Relaxed structures from a DFT study of these cases:
- C on O's site with added F near the interface of amorphous Al2O3 on amorphous InGaZnO4
- C on O's site near the interface of amorphous Al2O3 on amorphous InGaZnO4

They can include metastable forms and reference structures, such as a clean host or a free molecule. Learned potentials proposed many of the starting structures, and made any amorphous part.

A periodic cell (Al52CGa20In20O157Zn20, charge +4), relaxed in r2SCAN:
270
Lattice="11 0 0 0 11 0 0 0 25.6374" pbc="T T T"
O 7.537 9.473 0.243
Ga 8.292 3.747 0.28
O 0.252 9.91 0.255
In 2.591 3.917 0.517
Zn 6.939 0.255 0.699
Zn 3.546 0.479 0.673
O 5.665 7.188 0.673
In 9.383 9.077 1.017
Ga 5.686 5.3 1.066
O 8.983 5.286 1.146
In 3.558 7.494 1.125
O 5.821 3.239 1.159
In 10.944 6.125 1.163
O 1.374 7.704 1.179
O 3.832 5.358 1.402
O 9.092 2.629 1.56
Zn 10.981 2.9 1.63
O 3.148 2.137 1.729
O 3.28 9.843 1.718
O 0.437 0.976 1.76
Zn 1.408 9.627 1.845
O 0.947 4.443 2.24
O 5.745 0.265 2.393
O 8.726 10.624 2.418
Ga 5.559 2.107 2.51
O 9.615 7.538 2.53
O 6.388 5.598 2.873
Zn 8.39 5.893 2.917
Ga 10.295 0.344 3.024
O 4.285 7.729 3.156
Zn 8.657 2.946 3.364
Ga 2.776 2.003 3.507
O 0.305 9.741 3.479
In 4.237 9.909 3.566
O 6.995 2.162 3.733
O 1.023 6.716 3.809
O 4.506 2.753 3.922
Zn 4.942 4.748 3.913
Ga 1.389 4.888 3.991
Ga 10.674 7.976 3.97
In 7.347 10.96 4.072
O 9.335 4.464 4.342
Zn 2.852 7.147 4.322
In 6.011 7.389 4.344
O 9.962 1.514 4.408
O 2.897 0.42 4.472
O 1.596 2.982 4.512
O 3.187 5.207 4.623
O 5.969 9.477 4.623
O 7.95 6.971 4.944
Zn 1.451 10.061 5.011
O 2.934 8.859 5.208
Zn 10.693 3.255 5.327
Ga 5.845 2.499 5.391
O 6.174 4.332 5.513
O 8.724 10.074 5.462
O 10.683 8.174 5.782
O 6.841 1.049 5.925
In 8.179 5.105 5.944
O 0.831 4.844 6.01
O 5.113 6.895 6.221
In 2.739 3.85 6.304
In 9.773 0.596 6.379
O 4.323 2.251 6.521
Zn 2.952 0.77 6.564
In 8.675 8.296 6.585
Zn 0.318 6.55 6.715
O 0.791 10.79 6.685
O 9.941 2.637 7.046
In 3.834 8.284 7.006
O 9.39 6.361 7.337
Zn 5.644 5.372 7.394
O 4.236 10.398 7.452
In 6.425 10.814 7.479
O 2.103 2.292 7.677
O 1.712 7.716 7.653
O 7.436 4.46 7.827
O 7.018 8.834 7.845
Ga 0.801 9.352 7.849
O 3.971 4.451 7.878
O 8.488 0.476 8.092
Ga 4.287 2.489 8.459
In 8.098 2.572 8.46
O 6.067 1.724 8.616
In 0.4 3.152 8.626
O 10.081 9.163 8.574
Zn 8.682 5.508 8.964
O 4.056 8.286 9.162
O 1.899 9.851 9.33
O 5.503 6.004 9.368
Ga 3.911 10.164 9.362
O 9.549 3.865 9.581
O 1.73 4.511 9.574
In 6.219 7.948 9.591
O 3.642 1.002 9.673
Ga 3.817 5.095 9.66
Zn 2.126 7.744 9.659
O 10.92 1.409 9.75
In 9.438 0.009 9.903
Zn 1.638 0.67 9.963
O 8.283 7.079 10.106
Ga 9.877 8.05 10.065
O 4.357 3.389 10.193
O 5.708 10.092 10.242
Zn 6.268 1.017 10.429
O 0.391 7.135 10.407
O 8.106 1.558 10.557
O 3.071 6.317 10.953
In 0.978 5.365 11.29
O 9.707 9.471 11.282
Ga 3.676 2.159 11.366
In 9.337 2.91 11.552
O 2.049 1.476 11.686
Zn 7.799 6.392 11.912
Ga 4.124 7.518 11.912
O 3.449 9.315 11.866
O 5.962 7.667 12.016
O 5.19 1.234 12.118
Zn 5.142 10.249 12.246
O 10.959 3.909 12.274
O 8.133 4.582 12.279
O 10.09 1.269 12.837
O 3.75 3.698 12.784
Ga 0.932 1.278 13.097
Ga 9.854 9.007 13.075
C 4.977 3.828 13.218
O 8.384 7.808 13.171
O 0.595 8.246 13.354
Ga 2.292 9.175 13.354
O 5.391 4.976 13.471
Ga 5.896 2.129 13.628
O 1.16 5.57 13.613
O 3.347 7.333 13.555
Zn 3.158 5.406 13.677
Ga 6.697 8.289 13.751
O 7.667 2.445 13.893
O 6.231 10.089 13.895
O 1.508 10.763 13.944
Al 8.087 4.2 13.982
Al 0.267 4.061 14.08
O 1.229 2.62 14.257
Al 0.715 6.989 14.627
O 9.543 9.981 14.571
In 9.259 1.112 14.799
O 9.63 3.953 14.766
O 7.513 5.598 14.92
O 3.142 9.263 15.07
O 5.264 1.429 15.239
O 5.743 7.578 15.209
O 4.044 5.767 15.519
O 10.202 7.209 15.468
Al 3.654 7.578 15.475
Al 6.141 10.89 15.538
Al 5.821 5.702 15.679
Al 1.987 10.452 15.722
O 1.957 6.854 15.815
O 3.1 3.473 15.877
Al 8.65 6.494 16.03
Al 9.865 8.969 16.019
O 7.758 0.331 16.121
Al 1.453 2.557 16.071
O 0.728 4.327 16.051
O 2.297 1.044 16.299
O 10.577 1.936 16.304
Al 2.45 5.103 16.265
O 8.21 8.25 16.308
Al 4.594 2.725 16.388
O 0.494 9.643 16.372
O 5.844 4.033 16.467
Al 9.871 3.598 16.658
O 5.531 9.737 16.71
Al 6.535 8.209 16.918
O 8.946 5.132 17.122
O 8.117 2.79 17.166
O 6.673 6.348 17.271
O 3.966 7.712 17.35
Al 7.292 4.313 17.52
O 2.742 10.171 17.644
Al 7.886 1.135 17.728
O 4.339 1.948 17.917
Al 4.234 9.363 17.878
O 2.524 5.249 17.991
O 1.535 2.607 18.06
Al 0.982 9.582 18.106
Al 2.645 1.079 18.161
Al 2.759 6.925 18.437
O 10.315 3.503 18.484
O 6.491 0.507 18.619
O 1.379 7.962 18.611
O 10.19 9.092 18.554
O 9.343 0.796 18.679
Al 10.898 1.801 18.714
Al 1.149 4.316 18.733
O 6.726 8.478 18.679
O 0.898 0.224 18.829
O 0.091 5.745 18.882
Al 7.188 6.753 19.12
O 7.447 4.725 19.247
Al 9.434 5.039 19.224
O 8.923 6.824 19.302
Al 10.681 7.435 19.295
Al 5.147 1.507 19.477
O 4.563 9.356 19.648
Al 9.48 10.304 19.645
Al 6.392 9.951 19.807
O 3.369 0.891 19.87
O 3.467 6.759 20.029
O 5.95 6.375 20.336
O 1.858 4.255 20.411
O 0.452 1.923 20.468
O 6.005 2.8 20.455
O 8.001 10.175 20.506
Al 0.979 0.198 20.739
Al 6.146 4.614 20.79
Al 4.862 7.756 20.797
O 5.591 0.351 20.881
O 9.765 4.703 20.944
O 2.075 9.77 20.855
O 0.105 7.469 21.018
Al 3.77 10.48 20.965
Al 2.95 5.479 21.125
O 10.444 10.38 21.079
Al 1.289 2.993 21.531
O 6.225 8.772 21.457
O 4.383 4.564 21.655
Al 6.607 1.661 21.828
Al 0.055 5.782 21.837
Al 1.668 8.179 21.79
O 3.619 8.277 22.042
Al 7.607 9.62 22.144
O 1.822 6.294 22.209
O 8.271 2.344 22.264
O 7.188 4.854 22.297
Al 8.875 4.192 22.402
O 0.996 0.48 22.548
O 2.687 2.454 22.53
O 0.417 3.98 22.666
O 3.88 10.951 22.767
Al 4.142 3.361 22.932
Al 10.607 10.242 22.878
O 7.003 0.105 23.024
O 9.07 9.079 23.004
O 5.607 2.387 23.141
O 9.77 5.928 23.103
Al 2.472 0.845 23.325
O 0.775 8.869 23.291
O 5.024 6.452 23.611
Al 6.579 5.765 23.701
Al 4.13 7.917 23.669
Al 9.271 7.457 23.766
Al 5.359 10.835 23.754
Al 8.692 1.703 23.879
O 10.004 0.533 24.208
O 9.32 3.53 24.233
O 7.575 7.168 24.213
O 5.346 9.133 24.267
Al 0.103 3.93 24.359
O 4.056 3.472 24.704
O 2.826 8.056 24.824
O 2.146 0.507 24.985
Al 5.71 2.636 25.02
Al 1.038 8.39 25.022
O 6.703 4.625 25.104
O 7.488 1.951 25.188
O 10.268 7.647 25.238
Al 6.531 8.215 25.207
O 5.194 0.803 25.261
O 1.006 5.134 25.258
O 0.627 2.577 25.37
Al 0.441 0.741 25.504

A periodic cell (Al52CGa20In20O157Zn20, charge +3, net moment 1 μB), relaxed in r2SCAN:
270
Lattice="11 0 0 0 11 0 0 0 25.6374" pbc="T T T"
O 7.556 9.491 0.24
O 0.261 9.928 0.246
Ga 8.291 3.754 0.302
In 2.579 3.957 0.514
O 5.667 7.2 0.634
Zn 6.95 0.27 0.688
Zn 3.548 0.545 0.685
In 9.399 9.093 1.035
Ga 5.698 5.322 1.056
O 8.966 5.329 1.078
In 10.939 6.15 1.149
In 3.564 7.514 1.112
O 5.855 3.26 1.167
O 1.385 7.729 1.154
O 3.845 5.384 1.373
O 9.097 2.663 1.596
Zn 10.995 2.917 1.637
O 0.437 0.991 1.749
O 3.116 2.194 1.691
O 3.306 9.892 1.712
Zn 1.435 9.65 1.831
O 0.935 4.495 2.196
O 5.823 0.305 2.397
O 8.773 10.632 2.436
Ga 5.755 2.147 2.55
O 9.63 7.549 2.526
O 6.406 5.608 2.85
Zn 8.441 5.828 2.917
Ga 10.343 0.344 3.048
O 4.307 7.745 3.118
Ga 2.855 2.037 3.476
Zn 8.852 2.928 3.477
O 0.354 9.749 3.48
In 4.26 9.924 3.564
O 7.136 2.186 3.794
O 1.054 6.753 3.766
O 4.597 2.744 3.905
Zn 4.974 4.757 3.902
Ga 1.333 4.909 3.976
Ga 10.698 7.99 3.965
In 7.367 10.947 4.075
O 9.396 4.586 4.241
Zn 2.877 7.163 4.291
In 6.048 7.373 4.304
O 1.661 3.044 4.392
O 2.944 0.469 4.47
O 10.095 1.501 4.462
O 3.218 5.236 4.582
O 5.995 9.448 4.582
O 7.95 6.949 4.997
Zn 1.511 10.109 5
O 2.972 8.88 5.172
Ga 5.851 2.513 5.412
O 6.2 4.338 5.519
O 8.721 10.058 5.459
Zn 0.134 2.972 5.639
O 10.692 8.186 5.779
O 6.698 0.98 5.894
O 0.868 4.899 5.933
In 8.313 5.046 5.928
O 5.105 6.88 6.175
In 2.828 4.046 6.329
In 9.791 0.53 6.405
Zn 2.9 0.895 6.586
O 4.281 2.385 6.587
In 8.677 8.259 6.58
Zn 0.322 6.559 6.692
O 0.833 10.771 6.699
In 3.897 8.325 6.965
O 9.855 2.581 7.074
O 1.672 2.457 7.166
Zn 5.742 5.404 7.303
O 9.435 6.336 7.355
O 4.212 10.461 7.407
In 6.43 10.798 7.508
O 1.779 7.687 7.605
O 7.488 4.418 7.798
O 7.041 8.829 7.84
Ga 0.845 9.306 7.821
O 4.013 4.533 8.037
O 8.477 0.409 8.091
In 8.151 2.541 8.471
Ga 4.494 2.581 8.485
O 6.138 1.713 8.614
O 10.158 9.093 8.595
In 0.393 2.942 8.742
Zn 8.673 5.493 8.972
O 4.151 8.296 9.115
O 5.895 6.066 9.344
O 1.978 9.77 9.324
Ga 3.905 10.26 9.286
O 3.445 1.218 9.454
O 9.618 3.838 9.612
Zn 2.273 7.662 9.578
In 6.304 8.084 9.653
O 10.918 1.199 9.772
Ga 4.379 5.173 9.797
In 9.348 10.894 9.918
O 1.885 3.708 10.149
Ga 10.05 7.954 10.075
Zn 1.556 0.389 10.205
O 8.417 7.072 10.151
O 5.629 10.21 10.181
O 4.679 3.406 10.276
O 0.558 6.946 10.307
Zn 6.206 1.174 10.515
O 8.111 1.54 10.55
O 3.235 6.232 10.877
Ga 3.19 2.536 11.034
In 1.075 5.231 11.329
O 9.869 9.393 11.291
In 9.282 2.898 11.589
O 2.137 1.248 11.798
Zn 7.876 6.386 11.911
Ga 4.109 7.543 11.916
O 3.385 9.302 11.88
O 5.946 7.714 11.995
O 5.152 1.217 12.107
O 10.867 3.929 12.332
O 8.071 4.563 12.298
Zn 5.015 10.332 12.256
O 3.611 3.725 12.712
O 10.059 1.26 12.867
Ga 0.905 1.239 13.137
C 4.853 3.794 13.147
Ga 9.844 8.98 13.091
O 8.351 7.811 13.193
O 5.311 4.93 13.396
O 0.579 8.203 13.367
Ga 2.252 9.165 13.377
Ga 5.782 2.105 13.574
O 1.159 5.53 13.64
O 3.329 7.324 13.553
Zn 3.158 5.407 13.702
Ga 6.651 8.304 13.736
O 7.569 2.435 13.906
O 6.172 10.085 13.91
Al 8.014 4.17 13.998
O 1.419 10.714 14.003
Al 0.214 4.044 14.112
O 1.187 2.605 14.271
Al 0.697 6.953 14.634
O 9.517 9.968 14.576
In 9.2 1.11 14.804
O 9.566 3.926 14.792
O 7.457 5.579 14.936
O 3.112 9.252 15.089
O 5.22 1.435 15.249
O 5.718 7.578 15.222
O 4.027 5.758 15.529
O 10.175 7.177 15.462
Al 3.639 7.572 15.482
Al 6.096 10.897 15.533
Al 5.794 5.709 15.731
O 1.939 6.842 15.824
Al 1.948 10.427 15.756
O 3.067 3.463 15.887
Al 8.618 6.475 16.027
Al 9.844 8.945 16.004
O 7.72 0.319 16.131
Al 1.419 2.543 16.082
O 0.688 4.318 16.059
O 2.257 1.027 16.317
O 10.541 1.923 16.326
Al 2.421 5.092 16.27
O 8.201 8.232 16.328
Al 4.565 2.716 16.397
O 0.457 9.612 16.408
O 5.805 4.035 16.513
Al 9.827 3.582 16.672
O 5.504 9.74 16.721
Al 6.521 8.223 16.922
O 8.908 5.123 17.132
O 8.084 2.775 17.181
O 6.644 6.358 17.294
O 3.945 7.705 17.359
Al 7.265 4.295 17.543
Al 7.856 1.119 17.736
O 2.71 10.156 17.66
O 4.304 1.939 17.93
Al 4.211 9.358 17.885
O 2.499 5.242 17.996
O 1.507 2.606 18.067
Al 0.952 9.569 18.141
Al 2.614 1.071 18.174
Al 2.741 6.917 18.447
O 10.282 3.498 18.494
O 6.462 0.501 18.63
O 1.359 7.945 18.627
O 10.178 9.086 18.613
O 9.316 0.79 18.689
Al 10.869 1.798 18.714
Al 1.124 4.312 18.742
O 6.718 8.488 18.684
O 0.873 0.226 18.834
O 0.064 5.738 18.889
Al 7.17 6.761 19.123
Al 9.41 5.033 19.239
O 7.43 4.715 19.263
O 8.902 6.817 19.318
Al 10.659 7.426 19.315
Al 5.116 1.497 19.49
O 4.546 9.349 19.651
Al 9.46 10.31 19.67
Al 6.371 9.952 19.818
O 3.338 0.875 19.886
O 3.456 6.756 20.037
O 5.934 6.372 20.331
O 1.845 4.259 20.415
O 0.435 1.933 20.469
O 5.986 2.792 20.455
O 7.978 10.188 20.52
Al 0.964 0.209 20.744
Al 6.132 4.61 20.79
Al 4.853 7.752 20.804
O 2.038 9.764 20.843
O 5.567 0.345 20.89
O 9.752 4.7 20.956
O 0.084 7.461 21.035
Al 3.743 10.451 20.983
Al 2.94 5.477 21.133
O 10.423 10.408 21.1
Al 1.279 2.994 21.536
O 6.22 8.765 21.456
O 4.373 4.558 21.65
Al 6.598 1.656 21.83
Al 1.647 8.185 21.794
Al 0.048 5.777 21.853
O 3.611 8.325 22.029
O 1.821 6.308 22.212
Al 7.591 9.623 22.156
O 8.258 2.348 22.261
O 7.173 4.861 22.291
Al 8.854 4.199 22.41
O 0.996 0.494 22.548
O 2.682 2.464 22.53
O 0.422 3.996 22.666
O 3.865 10.957 22.777
Al 4.139 3.364 22.937
Al 10.596 10.259 22.891
O 6.99 0.112 23.022
O 9.061 9.088 23.006
O 5.601 2.385 23.141
O 9.761 5.933 23.111
Al 2.466 0.861 23.332
O 0.768 8.885 23.287
O 5.016 6.481 23.542
Al 6.563 5.783 23.69
Al 4.136 7.951 23.655
Al 9.267 7.466 23.771
Al 5.349 10.863 23.761
Al 8.697 1.726 23.88
O 9.999 0.546 24.204
O 9.31 3.54 24.22
O 7.565 7.183 24.197
O 5.358 9.155 24.258
Al 0.091 3.951 24.358
O 4.058 3.49 24.704
O 2.834 8.085 24.806
O 2.145 0.531 24.99
Al 5.715 2.664 25.025
Al 1.043 8.412 25.019
O 6.681 4.627 25.078
O 7.497 1.966 25.191
O 1.004 5.164 25.229
O 10.269 7.671 25.231
Al 6.546 8.242 25.202
O 5.199 0.828 25.264
O 0.608 2.594 25.358
Al 0.44 0.761 25.511

A periodic cell (Al52CGa20In20O157Zn20, charge +3, net moment 1 μB), relaxed in r2SCAN:
270
Lattice="11 0 0 0 11 0 0 0 25.6374" pbc="T T T"
O 7.578 9.501 0.228
Ga 8.311 3.771 0.305
O 0.281 9.93 0.253
In 2.598 3.961 0.498
O 5.688 7.203 0.64
Zn 6.979 0.281 0.697
Zn 3.566 0.528 0.675
In 9.411 9.101 1.046
Ga 5.711 5.321 1.061
O 8.983 5.335 1.115
In 3.578 7.522 1.103
O 5.858 3.253 1.165
In 10.954 6.159 1.167
O 1.397 7.73 1.157
O 3.857 5.384 1.375
O 9.103 2.663 1.587
Zn 10.998 2.92 1.629
O 3.32 9.838 1.641
O 3.124 2.201 1.654
O 0.442 0.995 1.754
Zn 1.444 9.648 1.861
O 0.943 4.491 2.189
O 5.796 0.294 2.366
O 8.759 10.652 2.426
Ga 5.704 2.134 2.543
O 9.615 7.577 2.551
O 6.398 5.595 2.856
Ga 10.334 0.349 3.045
Zn 8.447 5.847 2.952
O 4.282 7.73 3.119
Ga 2.795 2.033 3.434
Zn 8.774 2.92 3.447
O 0.349 9.767 3.509
In 4.244 9.915 3.522
O 0.996 6.753 3.742
O 7.087 2.146 3.789
O 4.539 2.737 3.891
Zn 4.919 4.751 3.87
Ga 1.31 4.916 3.967
Ga 10.682 8.025 3.998
In 7.329 10.952 4.072
Zn 2.817 7.171 4.249
O 2.906 0.415 4.265
O 9.373 4.529 4.273
In 6.026 7.357 4.284
O 1.63 3.044 4.397
O 10.06 1.503 4.46
O 5.98 9.431 4.543
O 3.176 5.247 4.588
O 7.925 6.9 4.982
Zn 1.542 10.228 5.021
O 2.892 8.864 5.154
Ga 5.71 2.487 5.431
O 8.683 10.056 5.449
O 6.13 4.3 5.486
Zn 10.998 3.039 5.559
O 10.63 8.175 5.822
O 6.607 0.988 5.915
O 0.798 4.92 5.905
In 8.259 4.989 5.944
O 5.109 6.893 6.171
In 2.732 4.024 6.315
In 9.714 0.562 6.387
O 4.139 2.381 6.618
In 8.606 8.234 6.562
Zn 0.226 6.534 6.732
O 0.79 10.783 6.755
In 3.812 8.284 6.921
Zn 2.688 0.92 7.017
O 9.668 2.661 7.021
O 1.466 2.534 7.182
Zn 5.65 5.352 7.217
O 4.164 10.388 7.346
O 9.336 6.293 7.393
In 6.312 10.806 7.523
O 1.691 7.647 7.65
O 7.345 4.409 7.783
Ga 0.776 9.271 7.839
O 7.037 8.866 7.861
O 3.953 4.587 8.03
O 8.391 0.441 8.063
In 7.975 2.528 8.492
Ga 4.326 2.603 8.545
O 5.985 1.765 8.7
In 0.102 3.051 8.659
O 10.098 9.068 8.653
Zn 8.444 5.501 9.01
O 4.099 8.28 9.041
O 3.192 1.13 9.079
Ga 3.8 10.215 9.231
O 1.879 9.765 9.37
O 5.945 6.054 9.457
Zn 2.196 7.602 9.61
In 6.202 8.126 9.609
O 9.314 3.769 9.697
Ga 4.348 5.255 9.782
In 9.273 10.791 9.848
O 10.751 1.298 9.883
Zn 1.505 0.533 10.078
O 5.488 10.257 10.141
O 1.274 3.873 10.172
O 8.378 7.064 10.205
Ga 10.005 7.946 10.171
O 4.269 3.45 10.303
O 0.486 6.949 10.458
Zn 6.106 1.133 10.565
O 8.026 1.35 10.602
O 3.262 6.371 10.788
Ga 2.681 3.046 11.159
O 9.825 9.4 11.356
In 9.513 2.474 11.495
O 2.144 1.379 11.685
In 0.744 5.3 11.669
Zn 7.627 6.6 11.913
Ga 4.152 7.539 11.924
O 3.442 9.306 11.943
O 5.983 7.844 12.034
O 5.224 1.355 12.237
O 7.272 4.677 12.442
Zn 4.899 10.494 12.395
O 2.336 4.168 12.547
O 5.132 5.095 12.559
O 9.942 4.139 12.692
C 6.048 4.301 12.794
O 10.25 1.051 12.877
Ga 1.083 1.191 13.154
Ga 9.877 9.054 13.182
O 8.393 7.845 13.266
Ga 2.308 9.075 13.409
Ga 6.042 2.32 13.528
O 3.336 7.192 13.522
O 0.598 8.272 13.511
Zn 3.422 5.184 13.629
O 7.885 2.404 13.715
O 0.587 5.643 13.759
Ga 6.717 8.423 13.785
Al 8.429 4.142 13.868
O 6.208 10.172 13.934
O 1.696 10.735 14
O 1.016 2.541 14.346
Al 0.147 4.061 14.362
O 9.611 9.988 14.724
Al 0.675 7.017 14.795
In 9.371 1.124 14.856
O 7.643 5.514 14.907
O 9.58 3.696 15.111
O 3.24 9.172 15.081
O 5.414 1.605 15.18
O 5.809 7.576 15.216
O 4.224 5.672 15.393
Al 3.758 7.491 15.408
Al 6.184 10.999 15.53
O 3.162 3.43 15.805
Al 5.978 5.713 15.751
O 2.084 6.757 15.78
O 10.263 7.219 15.785
Al 2.132 10.408 15.753
O 7.797 0.399 16.146
Al 1.491 2.522 16.131
O 0.825 4.295 16.118
Al 2.541 5.049 16.232
Al 8.654 6.492 16.165
Al 9.927 8.989 16.23
O 2.381 1.027 16.308
O 8.23 8.293 16.333
Al 4.673 2.754 16.381
O 0.633 9.614 16.374
O 10.645 1.852 16.571
O 5.897 4.073 16.577
O 5.579 9.794 16.694
Al 9.787 3.467 16.872
Al 6.578 8.269 16.909
O 8.957 5.083 17.245
O 6.801 6.388 17.266
O 4.067 7.667 17.33
O 8.112 2.748 17.379
Al 7.311 4.278 17.641
O 2.844 10.155 17.641
Al 7.913 1.068 17.799
O 4.423 1.945 17.899
Al 4.325 9.331 17.877
O 2.623 5.216 17.966
O 1.637 2.6 18.077
Al 1.1 9.575 18.094
Al 2.733 1.077 18.162
Al 2.837 6.897 18.415
O 10.229 9.079 18.437
O 10.384 3.479 18.587
O 1.453 7.945 18.585
O 6.513 0.454 18.655
O 9.383 0.732 18.715
Al 10.957 1.742 18.656
Al 1.211 4.302 18.714
O 6.741 8.49 18.681
O 0.974 0.196 18.817
O 0.15 5.737 18.845
Al 9.491 5.061 19.233
Al 7.237 6.783 19.154
O 7.464 4.773 19.326
O 8.982 6.857 19.289
Al 10.759 7.42 19.251
Al 5.197 1.5 19.487
Al 9.521 10.237 19.64
O 4.596 9.344 19.659
Al 6.418 9.94 19.844
O 3.439 0.887 19.86
O 3.499 6.753 20.029
O 5.979 6.401 20.348
O 0.505 1.895 20.442
O 6.048 2.803 20.449
O 1.885 4.258 20.405
O 8.048 10.12 20.511
Al 1.012 0.184 20.731
Al 6.174 4.629 20.811
Al 4.882 7.759 20.816
O 2.118 9.77 20.837
O 5.634 0.352 20.903
O 9.792 4.747 20.952
O 0.161 7.473 20.978
Al 3.808 10.477 20.972
Al 2.975 5.477 21.126
O 10.501 10.322 21.056
Al 1.302 2.988 21.515
O 6.247 8.78 21.473
O 4.411 4.559 21.642
Al 6.645 1.671 21.84
Al 0.087 5.799 21.843
Al 1.702 8.187 21.791
O 3.64 8.296 22.04
O 1.851 6.298 22.208
Al 7.633 9.622 22.166
O 8.306 2.357 22.261
O 7.218 4.869 22.306
Al 8.907 4.213 22.411
O 1.02 0.472 22.532
O 2.706 2.459 22.516
O 0.427 3.976 22.651
O 3.902 10.962 22.766
Al 4.165 3.361 22.928
Al 10.635 10.243 22.876
O 7.034 0.114 23.026
O 9.102 9.088 23.006
O 5.634 2.396 23.134
O 9.809 5.956 23.105
Al 2.489 0.854 23.32
O 0.798 8.868 23.282
O 5.049 6.468 23.552
Al 6.599 5.782 23.706
Al 4.162 7.934 23.666
Al 9.297 7.472 23.784
Al 5.383 10.857 23.758
Al 8.73 1.732 23.886
O 10.03 0.545 24.19
O 9.333 3.559 24.227
O 7.595 7.189 24.203
O 5.378 9.15 24.258
Al 0.119 3.95 24.353
O 4.083 3.497 24.69
O 2.847 8.061 24.797
O 2.162 0.528 24.975
Al 5.734 2.659 25.025
Al 1.062 8.41 25.027
O 6.712 4.635 25.095
O 7.519 1.971 25.185
O 1.018 5.167 25.228
O 10.288 7.675 25.244
Al 6.568 8.245 25.209
O 5.218 0.829 25.25
O 0.622 2.591 25.355
Al 0.461 0.758 25.509
